Relaxed structures from a DFT study of TaCl5 adsorbed on Mo(110), with half a layer of O in threefold hollows (2×1)

They can include metastable forms and reference structures, such as a clean host or a free molecule. Learned potentials proposed many of the starting structures, and made any amorphous part.

A slab (Cl5Mo64O8Ta), relaxed in r2SCAN+rVV10 with the first 32 atoms held:
78
Lattice="10.8912 0 0 -3.6304 10.2683 0 0 0 29" pbc="T T F"
Mo 0.908 1.284 5
Mo 3.63 1.284 5
Mo 6.353 1.284 5
Mo 9.076 1.284 5
Mo 0 3.851 5
Mo 2.723 3.851 5
Mo 5.446 3.851 5
Mo 8.168 3.851 5
Mo -0.908 6.418 5
Mo 1.815 6.418 5
Mo 4.538 6.418 5
Mo 7.261 6.418 5
Mo -1.815 8.985 5
Mo 0.908 8.985 5
Mo 3.63 8.985 5
Mo 6.353 8.985 5
Mo 0 0 7.223
Mo 2.723 0 7.223
Mo 5.446 0 7.223
Mo 8.168 0 7.223
Mo -0.908 2.567 7.223
Mo 1.815 2.567 7.223
Mo 4.538 2.567 7.223
Mo 7.261 2.567 7.223
Mo -1.815 5.134 7.223
Mo 0.908 5.134 7.223
Mo 3.63 5.134 7.223
Mo 6.353 5.134 7.223
Mo -2.723 7.701 7.223
Mo 0 7.701 7.223
Mo 2.723 7.701 7.223
Mo 5.446 7.701 7.223
Mo 9.056 1.306 9.406
Mo 2.718 3.825 9.446
Mo 8.134 3.878 9.434
Mo 1.809 6.436 9.416
Mo 7.239 6.438 9.414
Mo 0.914 8.989 9.444
Mo 6.335 8.999 9.428
Mo 0.891 1.274 9.459
Mo 3.606 1.296 9.453
Mo 6.336 1.302 9.487
Mo 0.005 3.854 9.474
Mo 5.44 3.854 9.485
Mo -0.907 6.429 9.469
Mo 4.536 6.42 9.495
Mo -1.817 8.991 9.483
Mo 3.629 8.992 9.476
Mo 3.531 5.17 11.53
Mo 5.337 0.067 11.623
Mo 10.801 0.15 11.601
Mo 9.877 2.634 11.609
Mo 0.882 5.089 11.649
Mo 8.938 5.252 11.596
Mo 5.483 7.711 11.636
Mo 8.091 7.793 11.616
Mo 8.187 0.002 11.663
Mo 1.828 2.536 11.746
Mo 7.274 2.566 11.675
Mo 0.038 7.663 11.682
Mo 2.653 7.665 11.703
Mo -0.887 10.223 11.697
Mo 4.468 2.588 11.752
Mo 6.4 5.159 11.755
O 1.303 0.841 12.839
O 6.771 0.93 12.792
O 0.338 3.476 12.797
O -0.5 6.023 12.786
O -1.397 8.591 12.806
O 4.086 8.672 12.774
O 5.939 3.532 12.856
O 3.048 6.17 13.381
Cl 3.207 2.985 13.836
Cl 5.956 6.534 13.899
Ta 3.59 6.08 15.12
Cl 1.599 5.494 16.026
Cl 3.771 8.152 15.969
Cl 4.912 4.598 16.248

A slab (Cl5Mo64O8Ta), relaxed in r2SCAN+rVV10 with the first 32 atoms held:
78
Lattice="10.8912 0 0 -3.6304 10.2683 0 0 0 29" pbc="T T F"
Mo 0.908 1.284 5
Mo 3.63 1.284 5
Mo 6.353 1.284 5
Mo 9.076 1.284 5
Mo 0 3.851 5
Mo 2.723 3.851 5
Mo 5.446 3.851 5
Mo 8.168 3.851 5
Mo -0.908 6.418 5
Mo 1.815 6.418 5
Mo 4.538 6.418 5
Mo 7.261 6.418 5
Mo -1.815 8.985 5
Mo 0.908 8.985 5
Mo 3.63 8.985 5
Mo 6.353 8.985 5
Mo 0 0 7.223
Mo 2.723 0 7.223
Mo 5.446 0 7.223
Mo 8.168 0 7.223
Mo -0.908 2.567 7.223
Mo 1.815 2.567 7.223
Mo 4.538 2.567 7.223
Mo 7.261 2.567 7.223
Mo -1.815 5.134 7.223
Mo 0.908 5.134 7.223
Mo 3.63 5.134 7.223
Mo 6.353 5.134 7.223
Mo -2.723 7.701 7.223
Mo 0 7.701 7.223
Mo 2.723 7.701 7.223
Mo 5.446 7.701 7.223
Mo 3.614 1.289 9.418
Mo 9.053 1.299 9.444
Mo 2.707 3.87 9.422
Mo 8.159 3.868 9.442
Mo 1.805 6.449 9.431
Mo 7.255 6.424 9.412
Mo 6.342 9.001 9.425
Mo 0.887 1.301 9.487
Mo 6.341 1.288 9.46
Mo -0.032 3.849 9.473
Mo 5.44 3.86 9.47
Mo -0.919 6.418 9.458
Mo 4.527 6.428 9.492
Mo -1.813 8.987 9.475
Mo 0.895 8.997 9.451
Mo 3.618 9.002 9.5
Mo 10.772 0.112 11.636
Mo 4.407 2.607 11.613
Mo 0.932 5.128 11.608
Mo 8.088 7.743 11.614
Mo 5.3 0.099 11.68
Mo 7.237 2.537 11.683
Mo 1.855 2.556 11.682
Mo 9.878 2.615 11.681
Mo 6.335 5.116 11.655
Mo 3.505 5.241 11.684
Mo 8.923 5.24 11.661
Mo 0.006 7.706 11.727
Mo 2.674 7.746 11.681
Mo 5.499 7.685 11.666
Mo 4.543 10.248 11.682
Mo -0.944 10.255 11.67
O 1.312 0.939 12.809
O 6.784 0.922 12.828
O 5.76 3.483 12.769
O 4.979 6.071 12.809
O -1.465 8.633 12.803
O 4.16 8.621 12.814
O 0.507 3.519 12.933
O -0.368 5.93 12.993
Cl 1.419 8.639 13.64
Cl 8.642 3.543 13.675
Ta 0.64 4.875 14.431
Cl 2.71 5.583 15.024
Cl 0.57 3.006 15.765
Cl -0.642 6.119 15.87

A slab (Cl5Mo64O8Ta), relaxed in r2SCAN+rVV10 with the first 32 atoms held:
78
Lattice="10.8912 0 0 -3.6304 10.2683 0 0 0 29" pbc="T T F"
Mo 0.908 1.284 5
Mo 3.63 1.284 5
Mo 6.353 1.284 5
Mo 9.076 1.284 5
Mo 0 3.851 5
Mo 2.723 3.851 5
Mo 5.446 3.851 5
Mo 8.168 3.851 5
Mo -0.908 6.418 5
Mo 1.815 6.418 5
Mo 4.538 6.418 5
Mo 7.261 6.418 5
Mo -1.815 8.985 5
Mo 0.908 8.985 5
Mo 3.63 8.985 5
Mo 6.353 8.985 5
Mo 0 0 7.223
Mo 2.723 0 7.223
Mo 5.446 0 7.223
Mo 8.168 0 7.223
Mo -0.908 2.567 7.223
Mo 1.815 2.567 7.223
Mo 4.538 2.567 7.223
Mo 7.261 2.567 7.223
Mo -1.815 5.134 7.223
Mo 0.908 5.134 7.223
Mo 3.63 5.134 7.223
Mo 6.353 5.134 7.223
Mo -2.723 7.701 7.223
Mo 0 7.701 7.223
Mo 2.723 7.701 7.223
Mo 5.446 7.701 7.223
Mo 3.608 1.297 9.422
Mo 9.057 1.298 9.426
Mo 2.703 3.862 9.422
Mo 8.152 3.87 9.445
Mo 1.8 6.43 9.422
Mo 0.892 9.005 9.422
Mo 6.334 8.998 9.427
Mo 0.897 1.292 9.484
Mo 6.351 1.291 9.479
Mo -0.017 3.869 9.492
Mo 5.44 3.854 9.479
Mo -0.914 6.431 9.493
Mo 4.544 6.42 9.485
Mo 7.252 6.423 9.452
Mo -1.82 8.995 9.477
Mo 3.627 8.99 9.481
Mo 5.338 0.078 11.624
Mo 10.783 0.085 11.623
Mo 4.415 2.638 11.613
Mo 9.875 2.648 11.633
Mo 3.514 5.21 11.622
Mo 2.62 7.782 11.619
Mo 8.066 7.799 11.621
Mo 1.827 2.533 11.695
Mo 7.264 2.524 11.685
Mo 0.934 5.102 11.687
Mo 6.361 5.105 11.717
Mo 8.973 5.181 11.721
Mo 0.031 7.672 11.676
Mo 5.461 7.673 11.704
Mo -0.888 10.239 11.691
Mo 4.558 10.237 11.692
O 1.301 0.905 12.813
O 6.751 0.902 12.806
O 5.813 3.434 12.798
O 0.399 3.479 12.818
O 4.908 6.032 12.813
O -0.422 6.078 12.824
O -1.373 8.614 12.809
O 4.025 8.619 12.811
Cl 7.926 5.131 14.144
Cl 6.821 8.197 14.458
Cl -0.739 6.798 15.924
Ta 7.902 6.821 15.935
Cl 6.731 5.285 17.115
Cl 7.767 8.38 17.609

A slab (Cl5Mo64O8Ta), relaxed in r2SCAN+rVV10 with the first 32 atoms held:
78
Lattice="10.8912 0 0 -3.6304 10.2683 0 0 0 29" pbc="T T F"
Mo 0.908 1.284 5
Mo 3.63 1.284 5
Mo 6.353 1.284 5
Mo 9.076 1.284 5
Mo 0 3.851 5
Mo 2.723 3.851 5
Mo 5.446 3.851 5
Mo 8.168 3.851 5
Mo -0.908 6.418 5
Mo 1.815 6.418 5
Mo 4.538 6.418 5
Mo 7.261 6.418 5
Mo -1.815 8.985 5
Mo 0.908 8.985 5
Mo 3.63 8.985 5
Mo 6.353 8.985 5
Mo 0 0 7.223
Mo 2.723 0 7.223
Mo 5.446 0 7.223
Mo 8.168 0 7.223
Mo -0.908 2.567 7.223
Mo 1.815 2.567 7.223
Mo 4.538 2.567 7.223
Mo 7.261 2.567 7.223
Mo -1.815 5.134 7.223
Mo 0.908 5.134 7.223
Mo 3.63 5.134 7.223
Mo 6.353 5.134 7.223
Mo -2.723 7.701 7.223
Mo 0 7.701 7.223
Mo 2.723 7.701 7.223
Mo 5.446 7.701 7.223
Mo 3.612 1.304 9.421
Mo 9.057 1.298 9.424
Mo 2.698 3.862 9.422
Mo 8.153 3.868 9.437
Mo 1.797 6.429 9.42
Mo 7.248 6.433 9.45
Mo 0.892 9.001 9.419
Mo 6.34 8.992 9.443
Mo 0.897 1.292 9.482
Mo 6.35 1.291 9.479
Mo -0.014 3.864 9.49
Mo 5.441 3.856 9.477
Mo -0.926 6.434 9.501
Mo 4.536 6.42 9.48
Mo -1.815 8.998 9.481
Mo 3.632 8.988 9.48
Mo 5.343 0.079 11.617
Mo 10.784 0.099 11.618
Mo 4.42 2.643 11.619
Mo 9.874 2.642 11.636
Mo 3.506 5.207 11.616
Mo 2.614 7.78 11.619
Mo 1.828 2.539 11.695
Mo 7.274 2.528 11.686
Mo 0.922 5.1 11.693
Mo 6.348 5.094 11.688
Mo 8.96 5.2 11.685
Mo 0.036 7.671 11.68
Mo 5.46 7.674 11.722
Mo 8.075 7.77 11.679
Mo -0.884 10.242 11.678
Mo 4.553 10.236 11.691
O 1.317 0.911 12.808
O 6.751 0.908 12.805
O 0.388 3.477 12.82
O 5.832 3.451 12.8
O 4.903 6.004 12.809
O -0.462 6.07 12.828
O -1.321 8.639 12.814
O 4.006 8.62 12.809
Cl 6.924 8.069 14.052
Cl 7.957 4.976 14.441
Ta 7.862 6.722 15.92
Cl -1.29 8.142 15.984
Cl 5.928 7.226 16.985
Cl 8.606 5.42 17.65

A slab (Cl5Mo64O8Ta), relaxed in r2SCAN+rVV10 with the first 32 atoms held:
78
Lattice="10.8912 0 0 -3.6304 10.2683 0 0 0 29" pbc="T T F"
Mo 0.908 1.284 5
Mo 3.63 1.284 5
Mo 6.353 1.284 5
Mo 9.076 1.284 5
Mo 0 3.851 5
Mo 2.723 3.851 5
Mo 5.446 3.851 5
Mo 8.168 3.851 5
Mo -0.908 6.418 5
Mo 1.815 6.418 5
Mo 4.538 6.418 5
Mo 7.261 6.418 5
Mo -1.815 8.985 5
Mo 0.908 8.985 5
Mo 3.63 8.985 5
Mo 6.353 8.985 5
Mo 0 0 7.223
Mo 2.723 0 7.223
Mo 5.446 0 7.223
Mo 8.168 0 7.223
Mo -0.908 2.567 7.223
Mo 1.815 2.567 7.223
Mo 4.538 2.567 7.223
Mo 7.261 2.567 7.223
Mo -1.815 5.134 7.223
Mo 0.908 5.134 7.223
Mo 3.63 5.134 7.223
Mo 6.353 5.134 7.223
Mo -2.723 7.701 7.223
Mo 0 7.701 7.223
Mo 2.723 7.701 7.223
Mo 5.446 7.701 7.223
Mo 3.603 1.297 9.413
Mo 9.059 1.301 9.416
Mo 2.708 3.865 9.435
Mo 8.154 3.873 9.437
Mo 1.799 6.428 9.407
Mo 0.899 9.003 9.424
Mo 6.343 8.991 9.443
Mo 0.898 1.293 9.481
Mo 6.35 1.293 9.471
Mo -0.015 3.869 9.491
Mo 5.443 3.858 9.474
Mo -0.917 6.439 9.494
Mo 4.54 6.41 9.483
Mo 7.239 6.429 9.466
Mo -1.818 8.992 9.486
Mo 3.635 8.988 9.473
Mo 5.327 0.096 11.613
Mo 10.781 0.101 11.614
Mo 4.413 2.612 11.6
Mo 9.881 2.639 11.63
Mo 3.497 5.258 11.61
Mo 2.645 7.756 11.613
Mo 1.828 2.522 11.699
Mo 7.263 2.534 11.666
Mo 0.95 5.097 11.692
Mo 6.374 5.113 11.724
Mo 8.965 5.197 11.692
Mo 0.041 7.664 11.675
Mo 5.468 7.728 11.736
Mo 8.099 7.773 11.683
Mo -0.885 10.23 11.68
Mo 4.542 10.258 11.669
O 1.317 0.902 12.809
O 6.763 0.923 12.79
O 5.791 3.417 12.767
O 0.393 3.471 12.813
O -0.43 6.049 12.817
O -1.315 8.623 12.826
O 3.992 8.657 12.795
O 4.998 5.99 13.091
Cl 6.769 8.208 13.934
Cl 7.752 5.118 14.107
Ta 5.545 6.076 14.974
Cl 3.743 7.316 15.557
Cl 4.796 4.062 15.653
Cl 6.793 6.64 16.822

A slab (Cl5Mo64O8Ta), relaxed in r2SCAN+rVV10 with the first 32 atoms held:
78
Lattice="10.8912 0 0 -3.6304 10.2683 0 0 0 29" pbc="T T F"
Mo 0.908 1.284 5
Mo 3.63 1.284 5
Mo 6.353 1.284 5
Mo 9.076 1.284 5
Mo 0 3.851 5
Mo 2.723 3.851 5
Mo 5.446 3.851 5
Mo 8.168 3.851 5
Mo -0.908 6.418 5
Mo 1.815 6.418 5
Mo 4.538 6.418 5
Mo 7.261 6.418 5
Mo -1.815 8.985 5
Mo 0.908 8.985 5
Mo 3.63 8.985 5
Mo 6.353 8.985 5
Mo 0 0 7.223
Mo 2.723 0 7.223
Mo 5.446 0 7.223
Mo 8.168 0 7.223
Mo -0.908 2.567 7.223
Mo 1.815 2.567 7.223
Mo 4.538 2.567 7.223
Mo 7.261 2.567 7.223
Mo -1.815 5.134 7.223
Mo 0.908 5.134 7.223
Mo 3.63 5.134 7.223
Mo 6.353 5.134 7.223
Mo -2.723 7.701 7.223
Mo 0 7.701 7.223
Mo 2.723 7.701 7.223
Mo 5.446 7.701 7.223
Mo 3.621 1.298 9.424
Mo 9.073 1.292 9.436
Mo 2.712 3.877 9.43
Mo 8.163 3.853 9.415
Mo 1.809 6.435 9.449
Mo 7.242 6.429 9.41
Mo 0.885 8.987 9.414
Mo 6.344 9.008 9.446
Mo 0.899 1.31 9.499
Mo 6.347 1.283 9.47
Mo -0.004 3.852 9.464
Mo 5.438 3.858 9.48
Mo -0.917 6.422 9.473
Mo 4.524 6.436 9.503
Mo -1.84 9.007 9.49
Mo 3.627 8.999 9.472
Mo 5.308 0.022 11.623
Mo 1.87 2.574 11.633
Mo 4.42 2.689 11.639
Mo 8.966 5.22 11.594
Mo 8.043 7.763 11.619
Mo 7.267 2.517 11.672
Mo 9.846 2.592 11.676
Mo 0.893 5.138 11.701
Mo 6.392 5.096 11.654
Mo 3.58 5.161 11.687
Mo -0.04 7.692 11.668
Mo 5.457 7.656 11.669
Mo 2.556 7.787 11.682
Mo -0.88 10.236 11.684
Mo 4.491 10.204 11.66
Mo 10.705 0.062 11.778
O 6.685 0.868 12.784
O 5.877 3.475 12.798
O 5.063 6.038 12.811
O -0.548 6.072 12.79
O -1.441 8.619 12.8
O 4.065 8.611 12.811
O 1.458 0.922 12.946
O 0.514 3.472 12.971
Cl 2.333 6.08 13.623
Cl 8.886 2.888 14.018
Ta 0.37 1.983 14.246
Cl 6.564 10.04 14.268
Cl 2.569 2.634 14.876
Cl -0.131 2.112 16.501

A slab (Cl5Mo64O8Ta), relaxed in r2SCAN+rVV10 with the first 32 atoms held:
78
Lattice="10.8912 0 0 -3.6304 10.2683 0 0 0 29" pbc="T T F"
Mo 0.908 1.284 5
Mo 3.63 1.284 5
Mo 6.353 1.284 5
Mo 9.076 1.284 5
Mo 0 3.851 5
Mo 2.723 3.851 5
Mo 5.446 3.851 5
Mo 8.168 3.851 5
Mo -0.908 6.418 5
Mo 1.815 6.418 5
Mo 4.538 6.418 5
Mo 7.261 6.418 5
Mo -1.815 8.985 5
Mo 0.908 8.985 5
Mo 3.63 8.985 5
Mo 6.353 8.985 5
Mo 0 0 7.223
Mo 2.723 0 7.223
Mo 5.446 0 7.223
Mo 8.168 0 7.223
Mo -0.908 2.567 7.223
Mo 1.815 2.567 7.223
Mo 4.538 2.567 7.223
Mo 7.261 2.567 7.223
Mo -1.815 5.134 7.223
Mo 0.908 5.134 7.223
Mo 3.63 5.134 7.223
Mo 6.353 5.134 7.223
Mo -2.723 7.701 7.223
Mo 0 7.701 7.223
Mo 2.723 7.701 7.223
Mo 5.446 7.701 7.223
Mo 3.616 1.299 9.448
Mo 9.062 1.301 9.407
Mo 8.146 3.869 9.407
Mo 7.244 6.43 9.406
Mo 6.337 8.999 9.397
Mo 0.889 1.281 9.457
Mo 6.344 1.304 9.475
Mo -0.001 3.857 9.474
Mo 2.718 3.855 9.472
Mo 5.427 3.87 9.51
Mo -0.921 6.417 9.456
Mo 1.801 6.432 9.452
Mo 4.517 6.429 9.493
Mo -1.817 8.992 9.47
Mo 0.907 9.002 9.457
Mo 3.615 9 9.5
Mo 10.779 0.115 11.603
Mo 9.879 2.66 11.611
Mo 8.945 5.239 11.598
Mo 5.507 7.677 11.599
Mo 8.046 7.796 11.617
Mo 2.672 0.005 11.666
Mo 5.301 0.107 11.699
Mo 7.301 2.524 11.662
Mo 1.804 2.576 11.712
Mo 4.485 2.557 11.695
Mo 0.844 5.137 11.675
Mo 6.387 5.1 11.694
Mo -0.027 7.704 11.698
Mo 2.639 7.685 11.716
Mo 4.547 10.225 11.653
Mo 3.469 5.285 11.762
O 1.276 0.907 12.82
O 6.862 0.924 12.819
O 0.335 3.506 12.8
O 5.975 3.472 12.811
O -0.547 6.04 12.821
O -1.482 8.643 12.792
O 5.059 6.072 12.992
O 4.237 8.55 12.984
Cl 3.239 3.414 13.625
Cl 1.402 8.668 13.648
Ta 4.361 7.293 14.479
Cl 6.389 6.742 15.401
Cl 2.808 6.038 15.557
Cl 4.206 9.139 15.848

A slab (Cl5Mo64O8Ta), relaxed in rev-vdW-DF2 with the first 32 atoms held:
78
Lattice="10.9054 0 0 -3.6351 10.2817 0 0 0 29.0377" pbc="T T F"
Mo 0.909 1.286 5.007
Mo 3.635 1.286 5.007
Mo 6.361 1.286 5.007
Mo 9.088 1.286 5.007
Mo 0 3.856 5.007
Mo 2.727 3.856 5.007
Mo 5.453 3.856 5.007
Mo 8.179 3.856 5.007
Mo -0.909 6.426 5.007
Mo 1.817 6.426 5.007
Mo 4.544 6.426 5.007
Mo 7.27 6.426 5.007
Mo -1.817 8.997 5.007
Mo 0.909 8.997 5.007
Mo 3.635 8.997 5.007
Mo 6.361 8.997 5.007
Mo 0 0 7.232
Mo 2.727 0 7.232
Mo 5.453 0 7.232
Mo 8.179 0 7.232
Mo -0.909 2.57 7.232
Mo 1.817 2.57 7.232
Mo 4.544 2.57 7.232
Mo 7.27 2.57 7.232
Mo -1.817 5.141 7.232
Mo 0.909 5.141 7.232
Mo 3.635 5.141 7.232
Mo 6.361 5.141 7.232
Mo -2.727 7.711 7.232
Mo 0 7.711 7.232
Mo 2.727 7.711 7.232
Mo 5.453 7.711 7.232
Mo 3.607 1.299 9.423
Mo 9.069 1.304 9.427
Mo 2.71 3.87 9.445
Mo 8.163 3.88 9.449
Mo 1.8 6.436 9.418
Mo 0.898 9.015 9.434
Mo 0.897 1.295 9.492
Mo 6.357 1.294 9.483
Mo -0.017 3.875 9.504
Mo 5.45 3.864 9.487
Mo -0.92 6.448 9.506
Mo 4.546 6.42 9.495
Mo 7.248 6.438 9.478
Mo -1.822 9.005 9.496
Mo 3.638 8.999 9.484
Mo 6.351 9.003 9.455
Mo 5.331 0.1 11.628
Mo 10.793 0.109 11.631
Mo 4.412 2.621 11.614
Mo 9.889 2.65 11.647
Mo 3.501 5.267 11.629
Mo 2.643 7.772 11.626
Mo 1.821 2.531 11.708
Mo 7.263 2.543 11.677
Mo 0.945 5.109 11.702
Mo 6.372 5.125 11.737
Mo 8.975 5.208 11.712
Mo 0.034 7.68 11.684
Mo 5.462 7.738 11.743
Mo 8.107 7.788 11.694
Mo -0.895 10.249 11.689
Mo 4.542 10.275 11.681
O 1.323 0.906 12.835
O 6.774 0.926 12.815
O 5.796 3.424 12.791
O 0.4 3.479 12.839
O -0.424 6.061 12.842
O -1.311 8.637 12.848
O 3.997 8.669 12.818
O 4.997 6.001 13.11
Cl 6.788 8.219 13.938
Cl 7.777 5.123 14.112
Ta 5.565 6.093 15.005
Cl 3.767 7.348 15.608
Cl 4.823 4.069 15.699
Cl 6.848 6.662 16.838

A slab (Cl5Mo64O8Ta), relaxed in vdW-DF2 with the first 32 atoms held:
78
Lattice="11.1831 0 0 -3.7277 10.5435 0 0 0 29.7772" pbc="T T F"
Mo 0.932 1.318 5.134
Mo 3.727 1.318 5.134
Mo 6.523 1.318 5.134
Mo 9.319 1.318 5.134
Mo 0 3.954 5.134
Mo 2.796 3.954 5.134
Mo 5.592 3.954 5.134
Mo 8.387 3.954 5.134
Mo -0.932 6.59 5.134
Mo 1.864 6.59 5.134
Mo 4.66 6.59 5.134
Mo 7.456 6.59 5.134
Mo -1.864 9.226 5.134
Mo 0.932 9.226 5.134
Mo 3.727 9.226 5.134
Mo 6.523 9.226 5.134
Mo 0 0 7.417
Mo 2.796 0 7.417
Mo 5.592 0 7.417
Mo 8.387 0 7.417
Mo -0.932 2.636 7.417
Mo 1.864 2.636 7.417
Mo 4.66 2.636 7.417
Mo 7.456 2.636 7.417
Mo -1.864 5.272 7.417
Mo 0.932 5.272 7.417
Mo 3.727 5.272 7.417
Mo 6.523 5.272 7.417
Mo -2.796 7.907 7.417
Mo 0 7.907 7.417
Mo 2.796 7.907 7.417
Mo 5.592 7.907 7.417
Mo 0.931 1.335 9.732
Mo 3.709 1.335 9.679
Mo 6.514 1.334 9.745
Mo 9.29 1.331 9.678
Mo -0.004 3.96 9.726
Mo 2.788 3.984 9.679
Mo 5.582 3.972 9.743
Mo 8.377 3.972 9.683
Mo -0.941 6.601 9.741
Mo 1.864 6.595 9.665
Mo 4.654 6.593 9.728
Mo 7.442 6.62 9.674
Mo 0.919 9.24 9.671
Mo 3.729 9.229 9.731
Mo 6.518 9.249 9.716
Mo -1.875 9.242 9.759
Mo 5.441 0.082 11.946
Mo 10.091 2.648 11.942
Mo 4.5 2.702 11.923
Mo 6.548 5.261 11.905
Mo 2.697 7.969 11.915
Mo 10.986 0.108 12.008
Mo 1.884 2.565 11.976
Mo 7.468 2.627 12.034
Mo 0.936 5.199 11.963
Mo 3.519 5.306 12.008
Mo 9.158 5.423 11.978
Mo 0.074 7.856 11.974
Mo 5.599 7.91 12.027
Mo 8.333 7.925 11.999
Mo -0.898 10.489 11.997
Mo 4.615 10.536 11.992
O 1.397 0.942 13.13
O 6.892 0.963 13.137
O 0.353 3.518 13.083
O -0.449 6.183 13.126
O -1.308 8.823 13.131
O 4.098 8.858 13.124
O 6.006 3.652 13.318
O 5.34 6.17 13.383
Cl 7.092 8.88 14.043
Cl 3.089 4.745 14.61
Ta 5.643 4.926 14.975
Cl 8.003 5.196 15.15
Cl 5.436 3.028 16.335
Cl 5.246 6.592 16.564

A slab (Cl5Mo64O8Ta), relaxed in rev-vdW-DF2 with the first 32 atoms held:
78
Lattice="10.9054 0 0 -3.6351 10.2817 0 0 0 29.0377" pbc="T T F"
Mo 0.909 1.286 5.007
Mo 3.635 1.286 5.007
Mo 6.361 1.286 5.007
Mo 9.088 1.286 5.007
Mo 0 3.856 5.007
Mo 2.727 3.856 5.007
Mo 5.453 3.856 5.007
Mo 8.179 3.856 5.007
Mo -0.909 6.426 5.007
Mo 1.817 6.426 5.007
Mo 4.544 6.426 5.007
Mo 7.27 6.426 5.007
Mo -1.817 8.997 5.007
Mo 0.909 8.997 5.007
Mo 3.635 8.997 5.007
Mo 6.361 8.997 5.007
Mo 0 0 7.232
Mo 2.727 0 7.232
Mo 5.453 0 7.232
Mo 8.179 0 7.232
Mo -0.909 2.57 7.232
Mo 1.817 2.57 7.232
Mo 4.544 2.57 7.232
Mo 7.27 2.57 7.232
Mo -1.817 5.141 7.232
Mo 0.909 5.141 7.232
Mo 3.635 5.141 7.232
Mo 6.361 5.141 7.232
Mo -2.727 7.711 7.232
Mo 0 7.711 7.232
Mo 2.727 7.711 7.232
Mo 5.453 7.711 7.232
Mo 3.623 1.301 9.435
Mo 9.086 1.294 9.448
Mo 2.713 3.883 9.44
Mo 8.172 3.858 9.426
Mo 7.249 6.437 9.421
Mo 0.886 9.001 9.426
Mo 0.896 1.309 9.511
Mo 6.355 1.285 9.483
Mo -0.006 3.856 9.476
Mo 5.442 3.863 9.493
Mo -0.919 6.429 9.484
Mo 1.81 6.443 9.462
Mo 4.528 6.445 9.514
Mo -1.843 9.018 9.501
Mo 3.63 9.009 9.483
Mo 6.35 9.021 9.458
Mo 5.309 0.032 11.638
Mo 1.861 2.579 11.642
Mo 8.977 5.232 11.606
Mo 8.049 7.78 11.633
Mo 7.266 2.521 11.68
Mo 9.86 2.595 11.698
Mo 4.422 2.694 11.657
Mo 0.884 5.147 11.715
Mo 6.397 5.105 11.667
Mo 3.585 5.173 11.698
Mo -0.048 7.707 11.679
Mo 5.455 7.671 11.682
Mo 2.559 7.8 11.701
Mo 4.489 10.221 11.671
Mo -0.891 10.255 11.696
Mo 10.718 0.066 11.796
O 6.699 0.874 12.809
O 5.887 3.479 12.823
O 5.073 6.046 12.836
O -0.55 6.083 12.816
O -1.439 8.633 12.826
O 4.071 8.627 12.839
O 1.464 0.933 12.967
O 0.521 3.481 12.992
Cl 2.337 6.085 13.636
Cl 8.91 2.887 14.048
Ta 0.373 1.989 14.293
Cl 6.588 10.046 14.292
Cl 2.563 2.638 14.945
Cl -0.16 2.086 16.551

A slab (Cl5Mo64O8Ta), relaxed in vdW-DF2 with the first 32 atoms held:
78
Lattice="11.1831 0 0 -3.7277 10.5435 0 0 0 29.7772" pbc="T T F"
Mo 0.932 1.318 5.134
Mo 3.727 1.318 5.134
Mo 6.523 1.318 5.134
Mo 9.319 1.318 5.134
Mo 0 3.954 5.134
Mo 2.796 3.954 5.134
Mo 5.592 3.954 5.134
Mo 8.387 3.954 5.134
Mo -0.932 6.59 5.134
Mo 1.864 6.59 5.134
Mo 4.66 6.59 5.134
Mo 7.456 6.59 5.134
Mo -1.864 9.226 5.134
Mo 0.932 9.226 5.134
Mo 3.727 9.226 5.134
Mo 6.523 9.226 5.134
Mo 0 0 7.417
Mo 2.796 0 7.417
Mo 5.592 0 7.417
Mo 8.387 0 7.417
Mo -0.932 2.636 7.417
Mo 1.864 2.636 7.417
Mo 4.66 2.636 7.417
Mo 7.456 2.636 7.417
Mo -1.864 5.272 7.417
Mo 0.932 5.272 7.417
Mo 3.727 5.272 7.417
Mo 6.523 5.272 7.417
Mo -2.796 7.907 7.417
Mo 0 7.907 7.417
Mo 2.796 7.907 7.417
Mo 5.592 7.907 7.417
Mo 3.722 1.335 9.677
Mo 6.522 1.319 9.723
Mo 9.321 1.331 9.688
Mo -0.003 3.956 9.729
Mo 2.782 3.985 9.672
Mo 5.583 3.967 9.731
Mo 8.383 3.959 9.664
Mo -0.938 6.593 9.728
Mo 1.859 6.608 9.713
Mo 7.436 6.603 9.662
Mo -1.885 9.249 9.746
Mo 0.907 9.229 9.665
Mo 3.726 9.239 9.73
Mo 6.513 9.253 9.697
Mo 0.917 1.34 9.759
Mo 4.649 6.609 9.759
Mo 5.433 0.006 11.942
Mo 1.927 2.643 11.927
Mo 4.514 2.791 11.945
Mo 9.201 5.362 11.901
Mo 8.237 7.977 11.93
Mo 7.46 2.569 11.964
Mo 10.079 2.663 11.998
Mo 6.583 5.227 11.964
Mo 0.925 5.257 12.025
Mo 3.663 5.286 12.008
Mo -0.035 7.892 11.984
Mo 5.617 7.856 11.986
Mo 2.598 8.012 12.006
Mo -0.894 10.512 12.004
Mo 4.626 10.47 11.97
Mo 10.97 0.064 12.086
O 6.857 0.885 13.094
O 6.051 3.554 13.113
O -0.562 6.22 13.115
O 5.205 6.192 13.127
O -1.483 8.85 13.121
O 4.181 8.842 13.133
O 1.478 0.987 13.251
O 0.57 3.518 13.362
Cl 2.418 6.224 14.044
Cl 9.186 2.933 14.476
Ta 0.446 2.046 14.715
Cl 6.877 10.318 14.784
Cl 2.709 2.549 15.369
Cl -0.07 2.297 17.004
